Relaxed structures from a DFT study of an O vacancy holding one H in amorphous Sn-Zn oxide (Sn:Zn = 1:2)

They can include metastable forms and reference structures, such as a clean host or a free molecule. Learned potentials proposed many of the starting structures, and made any amorphous part.

A periodic cell (HO87Sn22Zn44, charge -1), relaxed in r2SCAN:
154
Lattice="12.4303 0 0 0 12.4303 0 0 0 12.4303" pbc="T T T"
O 5.076 6.151 0.004
Sn 0.127 8.765 0.069
O 10.561 9.211 0.124
O 11.599 2.818 0.392
O 6.35 11.786 0.367
O 9.81 11.889 0.435
Zn 7.989 0.429 0.547
Zn 0.385 5.849 0.525
Sn 8.881 5.973 0.541
Zn 11.106 0.916 0.569
O 2.46 6.464 0.703
O 2.496 12.127 0.681
O 6.485 2.503 0.79
O 1.977 9.14 0.799
Sn 6.377 9.672 0.81
Zn 4.543 11.998 1.092
Zn 4.649 2.752 1.32
O 6.749 7.786 1.537
O 7.297 5.264 1.7
O 0.14 7.551 1.757
O 8.822 1.534 1.908
Sn 7.984 3.341 1.897
O 0.808 4.613 1.853
O 9.505 7.173 1.933
Sn 10.006 10.429 1.863
Sn 5.459 6.209 2.035
O 8.007 10.139 2.049
Zn 1.644 10.719 1.973
O 12.034 10.725 2.058
O 4.247 1.098 2.322
O 11.914 1.181 2.338
Sn 12.003 3.181 2.381
O 4.332 4.403 2.403
Sn 2.156 7.602 2.351
O 4.181 7.755 2.443
O 5.314 10.543 2.408
O 9.972 4.131 2.455
Zn 2.335 1.199 2.558
Zn 11.151 7.625 3.005
Zn 2.396 4.483 3.08
Sn 8.105 7.917 3.259
O 1.581 2.7 3.499
O 9.999 9.082 3.504
O 2.123 9.322 3.462
Zn 6.892 10.879 3.507
O 9.927 11.786 3.475
O 1.532 12.091 3.461
Zn 4.075 9.69 3.556
Zn 8.726 0.899 3.712
Sn 11.912 12.106 3.709
O 7.303 3.243 3.796
O 2.302 6.319 3.94
Zn 5.08 0.812 4.106
Zn 5.424 3.884 4.156
O 5.529 5.907 4.174
O 11.675 3.521 4.338
Sn 10.2 5.017 4.269
O 8.578 6.171 4.324
O 11.638 6.346 4.297
O 6.936 0.156 4.416
O 4.162 11.603 4.791
H 7.494 10.163 4.854
Zn 3.978 6.905 4.953
O 4.792 2.398 5.126
Zn 1.179 9.45 5.122
O 12.008 10.597 5.136
Zn 2.376 12.318 5.184
Zn 6.545 8.832 5.282
O 4.56 8.868 5.253
Zn 10.161 9.777 5.344
O 11.984 0.863 5.381
Zn 7.059 5.876 5.47
Zn 0.75 6.08 5.451
Sn 0.665 2.686 5.577
O 8.862 1.342 5.653
Zn 8.013 3.119 5.697
O 1.647 4.414 5.931
O 9.625 4.263 5.952
O 0.954 7.911 6.23
O 2.085 1.435 6.264
Sn 7.654 12.199 6.328
O 2.137 10.68 6.422
O 6.732 4.303 6.611
O 6.796 7.459 6.625
O 10.148 8.239 6.568
Sn 4.209 10.606 6.58
O 9.155 10.938 6.56
Zn 10.534 1.446 6.675
Zn 3.933 2.004 6.737
O 6.255 10.738 6.792
Zn 0.147 11.489 6.817
O 3.67 6.473 6.926
O 11.794 2.88 7.218
Zn 2.96 4.734 7.303
O 11.881 5.946 7.378
Zn 8.613 7.533 7.488
Zn 2.56 8.031 7.505
O 4.05 0.066 7.585
Sn 11.794 7.938 7.679
Sn 10.59 4.463 7.767
Zn 5.274 7.169 7.894
O 7.165 0.735 8.035
O 9.013 3.105 8.034
O 4.239 9.111 7.987
O 11.888 9.97 8.009
O 3.538 3.197 8.214
Zn 10.12 10.9 8.247
O 8.998 5.762 8.27
O 0.445 0.02 8.419
Zn 2.309 0.326 8.409
O 10.061 0.483 8.361
Sn 7.417 4.563 8.467
Zn 6.527 9.798 8.471
O 1.144 7.993 8.865
Zn 5.408 0.362 8.974
O 7.793 8.548 8.956
O 6.06 5.898 9.169
Sn 8.592 1.601 9.309
Zn 0.946 9.936 9.32
Zn 11.678 1.022 9.508
O 10.608 7.885 9.562
O 5.646 10.973 9.691
O 11.18 4.56 9.774
O 7.349 3.237 9.935
O 2.538 11.003 9.887
O 9.581 10.562 10.044
Zn 2.088 6.761 10.15
O 2.066 1.348 10.186
O 4.919 1.702 10.249
Sn 3.316 2.925 10.217
Zn 4.119 9.741 10.193
O 2.607 4.864 10.347
Zn 11.342 6.379 10.405
O 3.685 7.81 10.364
O 10.234 2.009 10.489
Sn 8.996 8.684 10.549
O 7.746 0.739 10.932
Zn 7.057 11.36 10.925
Zn 6.23 6.485 10.963
O 0.328 10.269 11.193
Zn 6.38 2.299 11.334
O 8.196 6.891 11.341
Zn 10.872 11.105 11.332
Sn 1.618 12.105 11.308
O 12.147 0.307 11.383
O 0.466 7.095 11.394
Sn 10.498 3.705 11.461
O 7.621 9.63 11.653
O 3.56 3.172 12.216
Zn 3.387 5.071 12.203
O 10.808 5.628 12.238
O 4.684 9.59 12.209
Zn 3.695 7.933 12.313
O 8.734 3.997 12.393

A periodic cell (HO87Sn22Zn44, charge -1), relaxed in HSE06:
154
Lattice="12.4303 0 0 0 12.4303 0 0 0 12.4303" pbc="T T T"
O 5.08 6.158 0.003
Sn 0.144 8.754 0.08
O 10.617 9.241 0.199
O 11.579 2.822 0.393
O 6.375 11.779 0.382
Zn 8.017 0.427 0.535
Zn 0.378 5.852 0.531
Sn 8.883 5.97 0.535
O 9.829 11.889 0.463
Zn 11.143 0.906 0.569
O 2.446 6.451 0.706
O 2.505 12.086 0.661
O 6.488 2.533 0.77
O 1.975 9.131 0.811
Sn 6.403 9.674 0.821
Zn 4.55 11.975 1.098
Zn 4.65 2.752 1.298
O 6.747 7.788 1.54
O 7.298 5.268 1.681
O 0.79 4.591 1.841
O 0.154 7.549 1.765
O 8.793 1.545 1.918
Sn 7.975 3.347 1.888
O 9.497 7.172 1.915
Sn 10.03 10.438 1.891
Sn 5.463 6.208 2.027
Zn 1.633 10.73 1.98
O 8.033 10.13 2.051
O 12.042 10.765 2.102
O 4.25 1.098 2.312
O 11.911 1.2 2.35
Sn 2.161 7.604 2.341
Sn 11.977 3.186 2.377
O 4.337 4.411 2.386
O 4.178 7.743 2.407
O 5.338 10.532 2.414
O 9.966 4.126 2.459
Zn 2.358 1.225 2.625
Zn 11.144 7.611 2.99
Zn 2.385 4.496 3.051
Sn 8.116 7.914 3.24
O 1.577 2.725 3.518
O 10.008 9.079 3.502
O 2.132 9.315 3.454
Zn 4.084 9.679 3.549
Zn 6.918 10.865 3.516
O 9.94 11.791 3.489
O 1.534 12.111 3.474
Zn 8.729 0.894 3.716
Sn 11.919 12.129 3.724
O 7.305 3.265 3.783
O 2.301 6.328 3.922
Zn 5.093 0.804 4.107
Zn 5.418 3.874 4.131
O 5.525 5.908 4.154
O 11.668 3.528 4.325
Sn 10.196 5.008 4.266
O 8.589 6.164 4.296
O 11.618 6.338 4.292
O 6.948 0.143 4.429
O 4.158 11.603 4.792
Zn 3.973 6.895 4.949
H 7.481 10.151 4.896
O 4.789 2.394 5.117
Zn 1.181 9.457 5.114
O 12.018 10.62 5.146
Zn 6.54 8.779 5.245
O 4.561 8.863 5.246
Zn 2.372 12.311 5.205
Zn 10.167 9.79 5.344
O 11.974 0.894 5.368
Zn 7.07 5.856 5.438
Zn 0.738 6.094 5.437
Sn 0.655 2.699 5.565
O 8.856 1.34 5.659
Zn 8.019 3.116 5.691
O 1.613 4.427 5.94
O 9.624 4.276 5.951
O 2.069 1.455 6.236
O 0.943 7.919 6.229
Sn 7.659 12.202 6.334
O 2.156 10.664 6.425
O 6.745 4.298 6.613
O 6.803 7.428 6.606
O 10.153 8.257 6.584
Sn 4.221 10.613 6.565
O 9.154 10.953 6.565
Zn 10.534 1.457 6.681
Zn 3.907 2.008 6.724
O 6.243 10.786 6.802
Zn 0.162 11.466 6.84
O 3.657 6.469 6.928
O 11.788 2.906 7.2
Zn 2.911 4.736 7.322
O 11.859 5.962 7.404
Zn 8.612 7.528 7.48
Zn 2.57 8.045 7.504
O 4.039 0.065 7.577
Sn 11.796 7.944 7.676
Sn 10.587 4.468 7.766
Zn 5.29 7.109 7.859
O 7.185 0.744 8.031
O 9.028 3.104 8.032
O 4.272 9.122 7.966
O 11.888 9.964 8.028
O 3.506 3.193 8.214
O 8.992 5.752 8.261
Zn 10.111 10.9 8.257
O 0.452 0.038 8.411
Zn 2.321 0.303 8.448
O 10.064 0.486 8.371
Sn 7.431 4.549 8.455
Zn 6.447 9.78 8.454
O 1.14 7.985 8.853
O 7.75 8.549 8.931
Zn 5.416 0.366 8.953
O 6.076 5.87 9.166
Sn 8.602 1.604 9.306
Zn 0.938 9.911 9.349
Zn 11.679 1.011 9.52
O 10.573 7.881 9.562
O 5.636 10.983 9.701
O 11.153 4.559 9.778
O 7.376 3.239 9.922
O 2.521 11.009 9.896
O 9.589 10.532 10.056
O 2.082 1.339 10.218
O 4.926 1.732 10.213
Sn 3.312 2.923 10.209
Zn 2.079 6.771 10.169
Zn 4.111 9.766 10.232
O 2.614 4.861 10.327
Zn 11.316 6.381 10.408
O 3.648 7.849 10.392
O 10.23 2.016 10.49
Sn 8.947 8.672 10.499
O 7.753 0.736 10.919
Zn 7.041 11.357 10.937
Zn 6.247 6.454 10.962
O 0.341 10.257 11.215
Zn 6.389 2.297 11.313
O 8.2 6.891 11.344
Sn 1.616 12.098 11.318
O 12.154 0.283 11.381
O 0.445 7.102 11.396
Zn 10.865 11.056 11.372
Sn 10.49 3.703 11.461
O 7.626 9.617 11.652
O 3.572 3.182 12.191
Zn 3.395 5.081 12.182
O 10.798 5.619 12.238
O 4.711 9.603 12.235
Zn 3.717 7.942 12.336
O 8.742 4.005 12.397

A periodic cell (HO87Sn22Zn44, charge +1), relaxed in r2SCAN:
154
Lattice="12.4303 0 0 0 12.4303 0 0 0 12.4303" pbc="T T T"
Sn 0.084 8.992 0.145
O 11.575 2.837 0.35
O 6.381 11.788 0.293
O 9.872 11.931 0.312
Zn 8.036 0.414 0.491
Zn 11.146 0.943 0.487
Zn 0.388 5.94 0.459
O 2.53 6.519 0.516
O 6.522 2.485 0.725
Sn 9.127 5.91 0.685
O 2.047 9.168 0.697
O 2.569 12.187 0.657
Sn 6.431 9.701 0.769
Zn 4.639 12.037 1.094
Zn 4.688 2.719 1.258
O 7.356 5.264 1.603
O 0.95 4.62 1.665
O 0.175 7.586 1.696
O 6.795 7.854 1.681
Sn 10.056 10.456 1.707
O 12.126 10.527 1.695
O 8.88 1.546 1.846
Sn 8.014 3.335 1.803
O 9.567 7.33 1.931
O 8.084 10.217 1.948
Zn 1.794 10.719 1.908
Sn 5.587 6.184 1.99
O 12.124 1.145 2.183
Sn 2.189 7.645 2.191
O 4.304 1.1 2.32
Sn 12.2 3.169 2.253
O 4.41 4.394 2.342
O 9.889 4.393 2.262
Zn 2.354 1.174 2.392
O 5.352 10.488 2.38
O 4.221 7.655 2.463
Zn 2.473 4.51 2.958
Zn 11.234 7.718 2.999
Sn 8.194 8.163 3.273
O 10.082 11.84 3.271
O 1.625 2.719 3.371
O 10.106 9.199 3.438
O 2.206 9.323 3.374
O 1.591 12.068 3.377
Zn 8.738 0.808 3.607
Zn 4.15 9.699 3.624
Zn 6.929 10.467 3.628
Sn 12.003 12.156 3.636
O 7.381 3.283 3.723
O 2.262 6.326 3.788
Zn 5.228 0.693 4.024
O 11.626 3.508 4.137
Zn 5.477 3.817 4.079
Sn 10.174 5.102 4.128
O 5.597 5.873 4.134
O 11.664 6.355 4.214
O 8.581 6.384 4.253
O 7.053 12.258 4.309
Zn 4.001 6.982 4.46
O 4.217 11.542 4.723
O 12.089 10.621 4.997
O 5.052 2.272 5.095
Zn 1.287 9.481 5.053
Zn 2.45 12.358 5.09
O 12.019 0.888 5.306
Zn 10.271 9.791 5.304
Sn 0.678 2.723 5.438
Zn 7.146 5.834 5.379
Zn 0.76 6.128 5.376
O 4.314 8.712 5.353
O 8.843 1.325 5.53
Zn 8.038 3.121 5.638
O 9.611 4.362 5.82
O 1.671 4.451 5.793
H 7.059 8.275 5.82
O 2.149 1.513 6.093
O 0.998 7.941 6.161
Sn 7.679 12.186 6.268
O 2.163 10.768 6.351
O 9.149 10.899 6.446
O 6.948 7.558 6.473
O 10.188 8.215 6.46
Zn 10.52 1.51 6.558
Zn 4.008 2.008 6.627
O 6.755 4.348 6.564
Sn 4.241 10.665 6.557
O 6.306 10.69 6.668
Zn 0.196 11.56 6.695
Zn 5.095 7.718 6.959
O 11.811 2.937 7.059
Zn 2.894 4.652 7.221
O 11.93 5.99 7.308
O 3.676 6.424 7.41
O 4.124 0.102 7.521
Zn 2.515 8.08 7.466
Zn 8.777 7.576 7.591
Sn 11.82 7.996 7.606
Sn 10.619 4.511 7.659
O 11.839 10.049 7.831
O 9.069 3.088 7.879
O 7.238 0.717 7.971
O 4.186 9.211 7.969
O 3.59 3.149 8.132
O 10.154 0.493 8.231
O 9.009 5.748 8.209
Zn 10.094 10.915 8.15
Zn 2.421 0.323 8.407
Sn 7.456 4.527 8.418
Zn 6.721 9.836 8.379
O 0.559 12.384 8.387
O 1.108 8.227 8.798
Zn 5.498 0.36 8.917
O 7.869 8.531 8.991
Sn 8.688 1.583 9.212
Zn 0.876 10.21 9.172
Zn 4.279 6.124 9.33
Zn 11.778 1.042 9.398
O 6.171 5.756 9.379
O 10.606 7.904 9.421
O 5.763 10.969 9.588
O 11.191 4.609 9.685
O 7.482 3.181 9.857
O 2.623 11.039 9.872
O 9.577 10.624 9.964
O 2.149 1.368 10.131
Zn 4.219 9.81 10.135
O 5.041 1.683 10.212
Sn 3.458 2.881 10.17
O 3.059 4.889 10.229
O 3.693 7.774 10.259
O 10.334 2.025 10.353
Zn 11.287 6.426 10.359
Zn 1.875 7.384 10.361
Sn 9.115 8.731 10.602
Zn 7.168 11.347 10.848
O 7.855 0.723 10.859
Zn 6.664 6.347 11.133
O 0.35 10.36 11.116
Zn 10.918 11.237 11.165
O 12.224 0.399 11.297
Zn 6.524 2.27 11.273
Sn 1.679 12.141 11.283
Sn 10.526 3.709 11.355
O 0.332 7.293 11.403
O 8.475 6.892 11.451
O 7.64 9.614 11.61
O 4.776 9.519 12.103
O 3.536 3.124 12.202
Zn 3.457 5.023 12.216
O 10.943 5.584 12.192
Zn 3.915 7.842 12.241
O 8.778 4.014 12.293
O 5.197 6.176 12.388
O 10.478 9.211 12.36

A periodic cell (HO87Sn22Zn44, charge +1), relaxed in HSE06:
154
Lattice="12.4303 0 0 0 12.4303 0 0 0 12.4303" pbc="T T T"
Sn 0.071 8.979 0.145
O 6.396 11.778 0.307
O 9.877 11.928 0.336
O 11.551 2.84 0.371
Zn 8.043 0.423 0.489
Zn 11.156 0.938 0.491
Zn 0.382 5.938 0.455
O 2.528 6.519 0.5
O 6.533 2.501 0.707
Sn 9.129 5.904 0.693
O 2.028 9.157 0.692
O 2.555 12.165 0.661
Sn 6.45 9.696 0.783
Zn 4.649 12.011 1.11
Zn 4.699 2.715 1.243
O 0.968 4.594 1.624
O 7.346 5.267 1.579
O 0.178 7.576 1.69
O 6.79 7.858 1.701
Sn 10.064 10.451 1.718
O 12.116 10.489 1.669
Sn 8.006 3.345 1.8
O 8.853 1.556 1.86
O 9.554 7.33 1.929
O 8.099 10.21 1.949
Zn 1.75 10.708 1.908
Sn 5.593 6.184 1.983
O 12.133 1.136 2.186
Sn 12.252 3.146 2.242
Sn 2.188 7.648 2.163
O 4.312 1.093 2.311
O 4.422 4.398 2.328
O 9.839 4.418 2.263
Zn 2.366 1.152 2.399
O 4.214 7.639 2.428
O 5.368 10.475 2.39
Zn 2.483 4.519 2.92
Zn 11.227 7.707 2.982
O 1.634 2.719 3.348
Sn 8.203 8.153 3.278
O 10.104 11.842 3.265
O 10.113 9.199 3.436
O 2.201 9.31 3.362
O 1.569 12.063 3.384
Zn 8.742 0.798 3.611
Zn 4.136 9.712 3.622
Zn 6.946 10.463 3.632
O 7.375 3.3 3.712
Sn 11.998 12.191 3.67
O 2.255 6.333 3.752
Zn 5.231 0.699 4.034
O 11.641 3.523 4.093
Zn 5.475 3.815 4.068
Sn 10.167 5.095 4.116
O 5.593 5.879 4.116
O 11.639 6.352 4.212
O 8.587 6.38 4.251
O 7.059 12.251 4.329
Zn 3.996 6.993 4.415
O 4.216 11.544 4.73
Zn 1.285 9.483 5.047
O 12.093 10.649 5.011
O 5.035 2.279 5.096
Zn 2.442 12.35 5.094
O 11.998 0.934 5.298
Zn 0.755 6.145 5.349
O 4.305 8.709 5.337
Zn 10.275 9.792 5.308
Sn 0.665 2.744 5.428
Zn 7.137 5.842 5.369
O 8.836 1.322 5.534
Zn 8.048 3.126 5.623
O 9.638 4.346 5.806
O 1.649 4.464 5.787
H 7.067 8.263 5.811
O 2.13 1.531 6.04
O 0.986 7.947 6.166
O 2.175 10.761 6.346
Sn 7.688 12.188 6.273
O 6.942 7.558 6.468
O 10.196 8.231 6.483
O 9.149 10.909 6.451
Zn 10.51 1.538 6.574
Zn 3.967 2.013 6.617
O 6.779 4.349 6.567
Sn 4.246 10.676 6.555
O 6.302 10.714 6.677
Zn 0.217 11.535 6.724
Zn 5.079 7.722 6.927
O 11.817 2.966 7.047
Zn 2.846 4.667 7.244
O 11.918 6.002 7.342
O 3.669 6.428 7.423
O 4.113 0.097 7.52
Zn 2.512 8.085 7.469
Zn 8.778 7.579 7.605
Sn 11.82 7.997 7.617
Sn 10.621 4.517 7.659
O 11.839 10.043 7.849
O 9.094 3.085 7.88
O 4.197 9.223 7.947
O 7.265 0.715 7.97
O 3.521 3.138 8.131
O 10.164 0.501 8.245
O 9.008 5.737 8.189
Zn 10.093 10.918 8.16
Sn 7.47 4.52 8.41
Zn 6.699 9.837 8.384
O 0.574 12.382 8.402
Zn 2.442 0.287 8.469
O 1.105 8.226 8.8
Zn 5.515 0.367 8.898
O 7.866 8.543 8.997
Sn 8.704 1.587 9.216
Zn 0.861 10.198 9.203
Zn 4.295 6.132 9.332
Zn 11.784 1.035 9.413
O 6.186 5.725 9.385
O 10.589 7.9 9.425
O 5.758 10.979 9.596
O 11.165 4.602 9.694
O 7.512 3.184 9.842
O 2.614 11.038 9.906
O 9.582 10.612 9.973
O 2.171 1.352 10.175
O 5.055 1.726 10.162
Sn 3.455 2.88 10.163
O 3.073 4.881 10.214
Zn 4.223 9.823 10.168
O 3.695 7.784 10.265
O 10.333 2.029 10.368
Zn 11.271 6.421 10.362
Zn 1.874 7.391 10.368
Sn 9.107 8.731 10.604
O 7.858 0.723 10.849
Zn 7.157 11.345 10.864
Zn 6.686 6.323 11.134
O 0.348 10.359 11.137
Zn 10.906 11.212 11.198
O 12.229 0.389 11.304
Zn 6.532 2.277 11.251
Sn 1.668 12.133 11.305
Sn 10.521 3.708 11.367
O 0.32 7.297 11.4
O 8.486 6.896 11.467
O 7.638 9.605 11.615
O 4.793 9.522 12.13
O 3.557 3.127 12.181
Zn 3.471 5.027 12.196
O 10.936 5.574 12.199
Zn 3.943 7.836 12.244
O 8.784 4.021 12.295
O 5.209 6.178 12.388
O 10.474 9.211 12.358

A periodic cell (HO87Sn22Zn44, charge +1), relaxed in r2SCAN:
154
Lattice="12.4303 0 0 0 12.4303 0 0 0 12.4303" pbc="T T T"
O 5.156 6.161 0.053
O 10.618 9.2 0.073
O 11.583 2.805 0.409
O 9.856 11.873 0.413
Zn 8.063 0.444 0.463
Zn 0.472 5.803 0.501
Zn 11.194 0.882 0.59
O 2.546 12.071 0.627
Sn 9.044 5.915 0.679
O 2.55 6.472 0.739
O 6.518 2.452 0.78
O 2.013 9.125 0.779
Sn 6.442 9.604 0.758
O 6.459 11.762 0.822
Zn 4.486 11.914 1.094
Zn 4.684 2.695 1.348
O 7.361 5.233 1.712
O 0.148 7.535 1.7
O 0.891 4.571 1.837
O 6.719 7.82 1.791
Sn 10.065 10.435 1.848
O 8.891 1.536 1.892
Sn 8 3.307 1.875
Zn 1.645 10.746 1.914
O 9.473 7.3 1.972
Sn 5.561 6.103 2.071
O 8.062 10.035 2.108
O 12.076 10.755 2.054
O 12.016 1.206 2.346
Sn 2.127 7.645 2.333
O 4.269 1.05 2.361
Sn 12.007 3.214 2.372
O 9.951 4.304 2.391
O 4.398 4.366 2.445
H 4.703 8.541 2.379
O 5.134 10.292 2.371
O 4.216 7.692 2.451
Zn 2.381 1.243 2.692
Zn 6.757 11.317 2.882
Zn 11.169 7.648 2.958
Zn 2.438 4.51 3.117
Sn 8.131 8.169 3.364
O 2.098 9.349 3.446
O 9.977 11.808 3.437
O 10.072 9.128 3.535
O 1.59 12.086 3.495
O 1.624 2.742 3.602
Zn 8.793 0.906 3.7
Sn 11.956 12.119 3.712
O 7.352 3.222 3.792
Zn 3.889 10.073 3.797
O 2.35 6.368 3.91
Zn 5.14 0.86 4.143
Zn 5.498 3.908 4.226
Sn 10.16 5.121 4.249
O 5.558 5.941 4.198
O 11.62 3.554 4.307
O 8.553 6.362 4.342
O 11.65 6.39 4.28
O 6.986 0.012 4.357
O 4.161 11.713 4.873
Zn 3.989 6.95 4.994
Zn 1.178 9.451 5.134
O 4.889 2.406 5.185
O 12.034 10.623 5.159
O 4.485 8.921 5.268
Zn 2.331 12.382 5.268
O 12.031 0.888 5.375
Zn 6.491 8.865 5.351
Zn 10.248 9.726 5.393
Zn 7.082 5.947 5.527
Zn 0.746 6.107 5.452
O 8.859 1.318 5.632
Sn 0.667 2.729 5.568
Zn 8.047 3.123 5.709
O 9.587 4.367 5.931
O 1.649 4.456 5.926
O 0.98 7.918 6.238
Sn 7.69 12.156 6.3
O 2.108 1.498 6.361
O 2.157 10.696 6.43
O 9.15 10.867 6.53
O 6.75 4.327 6.601
O 10.172 8.207 6.622
O 6.336 10.587 6.596
Zn 10.552 1.427 6.658
O 6.753 7.482 6.738
Sn 4.221 10.645 6.653
Zn 4.013 2.026 6.784
Zn 0.158 11.47 6.854
O 3.695 6.473 6.959
O 11.776 2.895 7.177
Zn 2.953 4.729 7.306
O 11.911 5.938 7.403
Zn 8.626 7.51 7.534
Zn 2.608 8.043 7.506
O 4.116 0.068 7.629
Sn 11.836 7.925 7.712
Sn 10.592 4.469 7.75
O 7.191 0.647 8.018
O 9.019 3.069 7.97
Zn 5.259 7.056 8.033
O 4.301 9.155 8.028
O 11.891 9.959 8.031
O 3.595 3.227 8.237
Zn 10.116 10.856 8.233
O 10.082 0.441 8.332
Zn 2.31 0.472 8.342
O 9.013 5.735 8.317
Zn 6.537 9.633 8.362
Sn 7.437 4.518 8.466
O 0.484 12.405 8.465
O 1.195 8.004 8.862
O 7.854 8.492 9.047
Zn 5.46 0.27 9.069
Sn 8.611 1.568 9.276
O 6.102 5.803 9.265
Zn 1.027 9.962 9.277
Zn 11.691 0.99 9.516
O 10.702 7.866 9.624
O 5.875 10.89 9.673
O 11.19 4.511 9.763
O 7.388 3.162 9.917
O 2.636 10.974 9.888
Zn 2.147 6.721 10.094
O 9.525 10.559 10.052
O 2.092 1.368 10.165
Sn 3.363 2.924 10.235
Zn 4.223 9.721 10.151
O 4.935 1.656 10.264
O 3.766 7.751 10.269
O 2.637 4.845 10.398
Zn 11.424 6.308 10.397
O 10.237 1.966 10.472
Sn 9.092 8.586 10.621
Zn 7.557 11.19 10.618
O 7.75 0.655 10.909
Zn 6.4 6.378 11.045
O 0.364 10.254 11.143
Zn 6.391 2.271 11.326
Zn 10.921 11.083 11.303
Sn 1.673 12.096 11.25
O 12.195 0.288 11.384
Sn 10.504 3.667 11.445
O 0.557 7.034 11.367
O 8.291 6.859 11.486
O 7.772 9.62 11.736
O 4.782 9.491 12.141
O 3.653 3.167 12.228
Zn 3.445 5.054 12.238
Zn 3.748 7.844 12.205
O 10.9 5.584 12.255
O 8.76 3.988 12.385
Sn 0.185 8.725 12.414

A periodic cell (HO87Sn22Zn44, charge +1), relaxed in HSE06:
154
Lattice="12.4303 0 0 0 12.4303 0 0 0 12.4303" pbc="T T T"
Sn 0.197 8.719 0.008
O 5.152 6.165 0.055
O 10.673 9.233 0.17
O 11.543 2.804 0.401
O 9.877 11.876 0.438
Zn 8.086 0.437 0.468
Zn 0.466 5.804 0.527
Zn 11.245 0.865 0.587
Sn 9.018 5.929 0.646
O 2.554 12.04 0.599
O 6.521 2.477 0.766
O 2.53 6.455 0.76
O 2.014 9.113 0.793
Sn 6.467 9.604 0.765
O 6.484 11.744 0.827
Zn 4.498 11.892 1.097
Zn 4.685 2.695 1.326
O 7.361 5.239 1.694
O 0.168 7.534 1.719
O 0.858 4.525 1.834
O 6.726 7.82 1.786
O 8.862 1.547 1.909
Sn 7.99 3.315 1.87
Sn 10.097 10.444 1.871
Zn 1.644 10.761 1.917
O 9.464 7.276 1.958
Sn 5.565 6.106 2.061
O 8.093 10.024 2.095
O 12.091 10.804 2.091
O 4.274 1.047 2.35
Sn 2.135 7.649 2.338
O 12.021 1.238 2.359
Sn 11.924 3.231 2.357
O 9.953 4.27 2.418
O 4.406 4.376 2.426
O 4.222 7.698 2.405
H 4.711 8.544 2.367
O 5.158 10.281 2.384
Zn 2.398 1.272 2.733
Zn 11.158 7.626 2.941
Zn 6.786 11.285 2.894
Zn 2.416 4.514 3.1
Sn 8.146 8.162 3.348
O 2.111 9.348 3.443
O 9.999 11.814 3.448
O 10.081 9.121 3.524
O 1.597 12.11 3.506
Zn 8.799 0.895 3.707
O 1.681 2.757 3.669
Sn 11.971 12.148 3.723
O 7.348 3.252 3.778
Zn 3.902 10.071 3.804
O 2.354 6.374 3.898
Zn 5.147 0.852 4.139
Zn 5.479 3.896 4.186
O 5.553 5.947 4.174
O 11.64 3.568 4.299
Sn 10.165 5.112 4.258
O 8.575 6.353 4.323
O 11.636 6.384 4.279
O 6.994 12.426 4.365
O 4.16 11.714 4.881
Zn 3.987 6.945 4.991
Zn 1.181 9.461 5.129
O 4.903 2.401 5.179
O 12.044 10.648 5.165
O 4.481 8.919 5.275
Zn 6.486 8.866 5.344
Zn 2.332 12.388 5.282
O 12.032 0.92 5.364
Zn 10.257 9.742 5.383
Zn 7.09 5.917 5.481
Zn 0.734 6.119 5.454
O 8.849 1.312 5.639
Sn 0.673 2.742 5.56
Zn 8.045 3.12 5.694
O 9.594 4.357 5.928
O 1.616 4.471 5.961
O 0.976 7.928 6.243
Sn 7.692 12.154 6.303
O 2.099 1.508 6.374
O 2.167 10.696 6.428
O 9.143 10.873 6.528
O 6.763 4.322 6.605
O 10.185 8.228 6.629
O 6.327 10.602 6.587
Zn 10.556 1.44 6.658
O 6.766 7.451 6.689
Sn 4.219 10.66 6.652
Zn 4.011 2.038 6.773
Zn 0.177 11.438 6.88
O 3.687 6.466 6.963
O 11.778 2.914 7.166
Zn 2.912 4.729 7.339
O 11.887 5.952 7.42
Zn 8.628 7.5 7.498
Zn 2.622 8.049 7.518
O 4.11 0.069 7.625
Sn 11.841 7.93 7.706
Sn 10.595 4.469 7.75
O 7.206 0.642 8.015
O 9.035 3.066 7.972
Zn 5.306 6.967 7.951
O 4.311 9.179 8.021
O 11.888 9.949 8.051
O 3.575 3.218 8.244
Zn 10.108 10.853 8.237
O 10.082 0.44 8.334
Zn 2.294 0.522 8.329
O 9.011 5.726 8.296
Zn 6.465 9.637 8.358
Sn 7.461 4.5 8.453
O 0.484 12.41 8.468
O 1.186 7.989 8.855
O 7.807 8.489 8.992
Zn 5.456 0.278 9.061
O 6.119 5.771 9.246
Sn 8.622 1.565 9.269
Zn 1.019 9.934 9.31
Zn 11.686 0.979 9.525
O 10.664 7.865 9.629
O 5.866 10.902 9.687
O 11.161 4.521 9.768
O 7.413 3.159 9.901
O 2.62 10.966 9.903
Zn 2.134 6.732 10.125
O 9.518 10.53 10.058
O 2.107 1.366 10.179
O 4.944 1.684 10.248
Sn 3.364 2.923 10.237
Zn 4.211 9.737 10.181
O 3.724 7.788 10.318
O 2.651 4.843 10.379
Zn 11.398 6.318 10.414
O 10.233 1.978 10.461
Sn 9.026 8.569 10.547
Zn 7.545 11.191 10.63
O 7.77 0.655 10.905
Zn 6.369 6.361 11.027
O 0.365 10.235 11.166
Sn 1.676 12.092 11.243
Zn 6.41 2.267 11.311
Zn 10.911 11.029 11.34
O 12.206 0.264 11.378
Sn 10.485 3.669 11.439
O 0.532 7.04 11.386
O 8.271 6.856 11.458
O 7.767 9.592 11.72
O 3.648 3.175 12.215
Zn 3.449 5.066 12.222
Zn 3.742 7.875 12.245
O 4.804 9.511 12.17
O 10.874 5.578 12.261
O 8.761 4 12.391
